Relaxed surfaces of Nb6Li2HfO11 (P-3m1)

Miller indices refer to the conventional cell with roughly a = 6.0 Å, c = 7.4 Å. A slab's termination, or an adsorbate's site, needn't be the most stable one. Unless it was free, the lattice is the bulk crystal's, which may come from another functional.

A (10-10) slab with C added as an adsorbate (1 C, 2 Hf, 4 Li, 12 Nb and 22 O atoms), relaxed in RPBE with the first 29 atoms held:
41
Lattice="6.1476 0 0 0 7.7107 0 0 0 25.6479" pbc="T T F"
O 4.37 7.667 6.321
Nb 3.179 1.121 7.301
O 0.054 5.428 7.317
O 3.042 5.179 7.37
Li 0.057 3.516 7.465
Nb 4.507 6.545 7.955
O 1.67 2.516 8.086
O 4.505 2.491 8.09
Nb 1.559 6.44 8.2
Hf 3.107 3.841 8.933
O 6.142 7.688 8.918
Nb 1.641 1.125 9.713
Nb 4.509 1.105 9.726
O 4.48 5.163 9.748
O 1.718 5.201 9.806
O 3.066 2.468 10.532
Nb 3.124 6.576 10.593
O 6.146 2.25 10.659
Li 6.099 4.352 10.74
O 1.578 0.013 11.584
O 4.652 7.698 11.564
Li 3.026 3.358 12.408
O 3.072 5.46 12.489
Nb 0.05 1.135 12.555
O 6.14 5.243 12.616
O 4.791 2.509 13.342
O 1.406 2.547 13.4
Nb 1.435 6.605 13.422
Nb 4.715 6.586 13.435
O 3.025 0.107 14.077
Hf 6.119 3.844 14.18
O 4.714 5.097 14.924
O 1.463 5.136 14.986
Nb 1.481 1.17 15.146
Nb 4.521 1.248 15.153
Li 3.114 4.29 15.57
O 3.035 2.4 15.738
O 6.132 2.431 15.757
Nb 0.318 6.488 16.105
C 4.765 7.395 16.243
O 1.509 0.072 16.811

A (10-10) slab with C added as an adsorbate (1 C, 2 Hf, 4 Li, 12 Nb and 22 O atoms), relaxed in RPBE with the first 29 atoms held:
41
Lattice="6.1476 0 0 0 7.7107 0 0 0 25.6479" pbc="T T F"
O 4.37 7.667 6.321
Nb 3.179 1.121 7.301
O 0.054 5.428 7.317
O 3.042 5.179 7.37
Li 0.057 3.516 7.465
Nb 4.507 6.545 7.955
O 1.67 2.516 8.086
O 4.505 2.491 8.09
Nb 1.559 6.44 8.2
Hf 3.107 3.841 8.933
O 6.142 7.688 8.918
Nb 1.641 1.125 9.713
Nb 4.509 1.105 9.726
O 4.48 5.163 9.748
O 1.718 5.201 9.806
O 3.066 2.468 10.532
Nb 3.124 6.576 10.593
O 6.146 2.25 10.659
Li 6.099 4.352 10.74
O 1.578 0.013 11.584
O 4.652 7.698 11.564
Li 3.026 3.358 12.408
O 3.072 5.46 12.489
Nb 0.05 1.135 12.555
O 6.14 5.243 12.616
O 4.791 2.509 13.342
O 1.406 2.547 13.4
Nb 1.435 6.605 13.422
Nb 4.715 6.586 13.435
Hf 0.022 3.83 14.121
O 3.039 0.034 14.278
O 4.687 5.125 15.002
O 1.487 5.192 15.015
Nb 1.417 1.182 15.216
Nb 4.655 1.267 15.162
Li 3.038 4.187 15.619
O 3.06 2.301 15.803
O 0.081 2.675 15.754
Nb 6.077 6.373 15.789
C 5.786 0.445 16.641
O 0.949 0.376 17.088

A (10-10) slab with C added as an adsorbate (1 C, 2 Hf, 4 Li, 12 Nb and 22 O atoms), relaxed in RPBE with the first 29 atoms held:
41
Lattice="6.1476 0 0 0 7.7107 0 0 0 25.6479" pbc="T T F"
O 4.37 7.667 6.321
Nb 3.179 1.121 7.301
O 0.054 5.428 7.317
O 3.042 5.179 7.37
Li 0.057 3.516 7.465
Nb 4.507 6.545 7.955
O 1.67 2.516 8.086
O 4.505 2.491 8.09
Nb 1.559 6.44 8.2
Hf 3.107 3.841 8.933
O 6.142 7.688 8.918
Nb 1.641 1.125 9.713
Nb 4.509 1.105 9.726
O 4.48 5.163 9.748
O 1.718 5.201 9.806
O 3.066 2.468 10.532
Nb 3.124 6.576 10.593
O 6.146 2.25 10.659
Li 6.099 4.352 10.74
O 1.578 0.013 11.584
O 4.652 7.698 11.564
Li 3.026 3.358 12.408
O 3.072 5.46 12.489
Nb 0.05 1.135 12.555
O 6.14 5.243 12.616
O 4.791 2.509 13.342
O 1.406 2.547 13.4
Nb 1.435 6.605 13.422
Nb 4.715 6.586 13.435
O 3.023 0.181 13.958
Hf 0.043 3.811 14.202
O 1.532 5.112 14.998
Nb 4.692 1.069 15.083
Nb 1.551 1.164 15.177
O 4.663 5.349 15.278
Li 3.085 4.146 15.744
C 4.656 6.767 15.672
O 3.239 2.287 15.774
O 0.024 2.468 15.763
Nb 0.506 6.583 16.049
O 1.719 0.089 16.86

A (10-10) slab with C added as an adsorbate (1 C, 2 Hf, 4 Li, 12 Nb and 22 O atoms), relaxed in RPBE with the first 29 atoms held:
41
Lattice="6.1476 0 0 0 7.7107 0 0 0 25.6479" pbc="T T F"
O 4.37 7.667 6.321
Nb 3.179 1.121 7.301
O 0.054 5.428 7.317
O 3.042 5.179 7.37
Li 0.057 3.516 7.465
Nb 4.507 6.545 7.955
O 1.67 2.516 8.086
O 4.505 2.491 8.09
Nb 1.559 6.44 8.2
Hf 3.107 3.841 8.933
O 6.142 7.688 8.918
Nb 1.641 1.125 9.713
Nb 4.509 1.105 9.726
O 4.48 5.163 9.748
O 1.718 5.201 9.806
O 3.066 2.468 10.532
Nb 3.124 6.576 10.593
O 6.146 2.25 10.659
Li 6.099 4.352 10.74
O 1.578 0.013 11.584
O 4.652 7.698 11.564
Li 3.026 3.358 12.408
O 3.072 5.46 12.489
Nb 0.05 1.135 12.555
O 6.14 5.243 12.616
O 4.791 2.509 13.342
O 1.406 2.547 13.4
Nb 1.435 6.605 13.422
Nb 4.715 6.586 13.435
O 3.057 0.034 14.208
Hf 0.058 3.894 14.25
Nb 4.687 1.245 15.018
O 1.444 5.248 15.041
O 4.72 5.179 15.036
Nb 1.436 1.1 15.155
O 0.039 2.514 15.781
Nb 6.136 6.608 15.915
Li 3.046 6.137 16.004
O 1.687 7.561 16.629
C 4.887 0.107 16.99
O 4.237 1.037 17.43

A (10-10) slab (2 Hf, 4 Li, 12 Nb and 22 O atoms), relaxed in RPBE with the first 29 atoms held:
40
Lattice="6.1476 0 0 0 7.7107 0 0 0 25.6479" pbc="T T F"
O 4.37 7.667 6.321
Nb 3.179 1.121 7.301
O 0.054 5.428 7.317
O 3.042 5.179 7.37
Li 0.057 3.516 7.465
Nb 4.507 6.545 7.955
O 1.67 2.516 8.086
O 4.505 2.491 8.09
Nb 1.559 6.44 8.2
Hf 3.107 3.841 8.933
O 6.142 7.688 8.918
Nb 1.641 1.125 9.713
Nb 4.509 1.105 9.726
O 4.48 5.163 9.748
O 1.718 5.201 9.806
O 3.066 2.468 10.532
Nb 3.124 6.576 10.593
O 6.146 2.25 10.659
Li 6.099 4.352 10.74
O 1.578 0.013 11.584
O 4.652 7.698 11.564
Li 3.026 3.358 12.408
O 3.072 5.46 12.489
Nb 0.05 1.135 12.555
O 6.14 5.243 12.616
O 4.791 2.509 13.342
O 1.406 2.547 13.4
Nb 1.435 6.605 13.422
Nb 4.715 6.586 13.435
O 3.068 0.022 14.231
Hf 0.031 3.869 14.215
Nb 4.635 1.269 14.948
O 1.432 5.219 15.057
O 4.742 5.194 15.061
Nb 1.435 1.165 15.193
Li 3.126 4.194 15.678
O 3.131 2.281 15.83
O 6.118 2.53 15.779
Nb 0.107 6.589 15.848
O 1.3 0.04 16.827
